Relaxed structures: R3m MoS2(0001) on Fm-3m PbF2(111)

7 cells of MoS2(0001) on 4 of PbF2(111), with [1-540] along [10-1]; the film is strained by −0.9% and −0.9% in the plane and +0.8% along its normal. The learned potential PET-MAD placed the film on the substrate, for up to three pairs of terminations. DFT then relaxed up to 6 Å on each side of the interface, with the rest of the substrate held and the rest of the film rigid, and the same atoms of each slab alone.

The interface (48 F, 28 Mo, 24 Pb and 56 S atoms), relaxed in r2SCAN+rVV10:
156
Lattice="8.335 0 0 -4.1675 7.2183 0 0 0 56" pbc="T T F"
F -0.001 0.006 6.573
F 4.166 0.006 6.573
F -2.085 3.616 6.573
F 2.083 3.616 6.573
Pb 2.077 1.208 7.236
Pb 6.245 1.208 7.236
Pb -0.007 4.817 7.236
Pb 4.161 4.817 7.236
F -0.001 2.412 8.162
F 4.167 2.412 8.162
F -2.085 6.021 8.162
F 2.083 6.021 8.162
F 2.085 1.206 9.697
F 6.253 1.206 9.697
F 0.001 4.815 9.697
F 4.169 4.815 9.697
Pb -0.003 2.409 10.623
Pb 4.164 2.409 10.623
Pb -2.087 6.019 10.623
Pb 2.08 6.019 10.623
F 0 0 11.493
F 4.168 0 11.493
F -2.084 3.609 11.493
F 2.084 3.609 11.493
F 0 2.406 13.194
F 4.168 2.406 13.194
F -2.084 6.015 13.194
F 2.084 6.015 13.194
Pb 0 0 14.045
Pb 4.168 0 14.045
Pb -2.084 3.609 14.045
Pb 2.084 3.609 14.045
F 2.084 1.203 14.896
F 6.251 1.203 14.896
F 0 4.812 14.896
F 4.168 4.812 14.896
F 0 0 16.597
F 4.168 0 16.597
F -2.084 3.609 16.597
F 2.084 3.609 16.597
Pb 2.084 1.203 17.448
Pb 6.251 1.203 17.448
Pb 0 4.812 17.448
Pb 4.168 4.812 17.448
F 0 2.406 18.298
F 4.168 2.406 18.298
F -2.084 6.015 18.298
F 2.084 6.015 18.298
F 2.084 1.203 20
F 6.251 1.203 20
F 0 4.812 20
F 4.168 4.812 20
Pb -0.002 2.408 20.85
Pb 4.171 2.401 20.867
Pb -2.08 6.016 20.864
Pb 2.08 6.017 20.866
F 0.005 0.004 21.774
F 4.164 0.001 21.782
F -2.084 3.61 21.788
F 2.086 3.604 21.771
F -0.004 2.412 23.309
F 4.19 2.36 23.322
F -2.054 6.029 23.314
F 2.039 6.017 23.316
Pb 8.326 0.007 24.213
Pb -2.069 3.608 24.221
Pb 2.08 3.591 24.208
Pb 0.001 7.208 24.246
F 4.168 4.818 24.683
F 2.057 1.202 24.88
F 6.255 1.201 24.869
F 0.028 4.776 24.869
S 0.602 0.481 27.718
S 3.592 1.518 27.715
S 6.558 2.554 27.719
S 1.199 3.574 27.717
S 4.179 4.604 27.735
S -1.195 5.647 27.716
S 1.796 6.663 27.711
Mo 7.15 0.825 29.276
Mo 1.803 1.858 29.275
Mo 4.774 2.886 29.29
Mo -0.59 3.928 29.279
Mo 2.39 4.95 29.285
Mo -2.968 5.984 29.288
Mo 0.011 7.015 29.275
S 0.602 0.49 30.842
S 3.582 1.507 30.843
S 6.564 2.545 30.845
S 1.195 3.572 30.841
S -1.181 5.645 30.844
S 1.792 6.673 30.841
S 4.177 4.608 30.851
S 2.393 0.141 33.947
S 5.37 1.172 33.947
S 0.012 2.204 33.947
S 2.988 3.235 33.947
S -2.37 4.266 33.947
S 0.607 5.297 33.947
S 3.584 6.328 33.947
Mo 0.608 0.485 35.509
Mo 3.585 1.516 35.509
Mo 6.561 2.548 35.509
Mo 1.203 3.579 35.509
Mo 4.18 4.61 35.509
Mo -1.178 5.641 35.509
Mo 1.799 6.672 35.509
S 2.394 0.141 37.07
S 5.371 1.173 37.07
S 0.013 2.204 37.07
S 2.99 3.235 37.07
S -2.369 4.266 37.07
S 0.608 5.298 37.07
S 3.585 6.329 37.07
S 7.156 0.829 40.199
S 1.798 1.86 40.199
S 4.774 2.891 40.199
S -0.584 3.922 40.199
S 2.393 4.953 40.199
S -2.965 5.985 40.199
S 0.012 7.016 40.199
Mo 2.394 0.141 41.761
Mo 5.371 1.173 41.761
Mo 0.013 2.204 41.761
Mo 2.989 3.235 41.761
Mo -2.369 4.266 41.761
Mo 0.608 5.297 41.761
Mo 3.585 6.329 41.761
S 7.157 0.829 43.322
S 1.799 1.86 43.322
S 4.776 2.891 43.322
S -0.582 3.922 43.322
S 2.394 4.954 43.322
S -2.964 5.985 43.322
S 0.013 7.016 43.322
S 0.597 0.482 46.358
S 3.574 1.513 46.358
S 6.551 2.544 46.358
S 1.193 3.575 46.358
S 4.169 4.606 46.358
S -1.189 5.638 46.358
S 1.788 6.669 46.358
Mo 7.148 0.824 47.918
Mo 1.79 1.856 47.918
Mo 4.767 2.887 47.918
Mo -0.591 3.918 47.918
Mo 2.385 4.949 47.918
Mo -2.973 5.98 47.918
Mo 0.004 7.012 47.918
S 0.599 0.481 49.48
S 3.576 1.513 49.48
S 6.553 2.544 49.48
S 1.195 3.575 49.48
S 4.171 4.606 49.48
S -1.187 5.637 49.48
S 1.79 6.669 49.48

The strained slab of R3m MoS2(0001) alone (28 Mo and 56 S atoms), relaxed in r2SCAN+rVV10:
84
Lattice="8.335 0 0 -4.1675 7.2183 0 0 0 35.84" pbc="T T F"
S 0.605 0.479 7.071
S 3.582 1.51 7.071
S 6.559 2.541 7.072
S 1.201 3.572 7.071
S 4.177 4.603 7.071
S -1.181 5.634 7.071
S 1.796 6.666 7.071
Mo 7.153 0.821 8.632
Mo 1.795 1.852 8.632
Mo 4.771 2.883 8.632
Mo -0.587 3.915 8.632
Mo 2.39 4.946 8.632
Mo -2.968 5.977 8.632
Mo 0.008 7.008 8.632
S 0.604 0.479 10.192
S 3.581 1.51 10.192
S 6.558 2.541 10.192
S 1.2 3.572 10.192
S 4.176 4.603 10.192
S -1.182 5.635 10.192
S 1.794 6.666 10.192
S 2.393 0.138 13.236
S 5.369 1.17 13.236
S 0.011 2.201 13.236
S 2.988 3.232 13.236
S -2.37 4.263 13.236
S 0.606 5.294 13.236
S 3.583 6.326 13.236
Mo 0.607 0.482 14.798
Mo 3.584 1.514 14.798
Mo 6.561 2.545 14.798
Mo 1.203 3.576 14.798
Mo 4.179 4.607 14.798
Mo -1.179 5.638 14.798
Mo 1.798 6.67 14.798
S 2.394 0.139 16.359
S 5.371 1.17 16.359
S 0.012 2.201 16.359
S 2.989 3.232 16.359
S -2.369 4.264 16.359
S 0.608 5.295 16.359
S 3.585 6.326 16.359
S 7.155 0.826 19.488
S 1.797 1.857 19.488
S 4.774 2.888 19.488
S -0.584 3.92 19.488
S 2.393 4.951 19.488
S -2.966 5.982 19.488
S 0.011 7.013 19.488
Mo 2.393 0.139 21.05
Mo 5.37 1.17 21.05
Mo 0.012 2.201 21.05
Mo 2.989 3.232 21.05
Mo -2.369 4.264 21.05
Mo 0.607 5.295 21.05
Mo 3.584 6.326 21.05
S 7.157 0.826 22.611
S 1.798 1.858 22.611
S 4.775 2.889 22.611
S -0.583 3.92 22.611
S 2.394 4.951 22.611
S -2.964 5.982 22.611
S 0.012 7.013 22.611
S 0.597 0.479 25.648
S 3.574 1.51 25.648
S 6.55 2.541 25.648
S 1.192 3.573 25.648
S 4.169 4.604 25.648
S -1.189 5.635 25.648
S 1.787 6.666 25.648
Mo 7.148 0.822 27.207
Mo 1.79 1.853 27.207
Mo 4.766 2.884 27.207
Mo -0.592 3.915 27.207
Mo 2.385 4.946 27.207
Mo -2.973 5.978 27.207
Mo 0.003 7.009 27.207
S 0.599 0.479 28.769
S 3.576 1.51 28.769
S 6.552 2.541 28.769
S 1.194 3.572 28.769
S 4.171 4.604 28.769
S -1.187 5.635 28.769
S 1.79 6.666 28.769
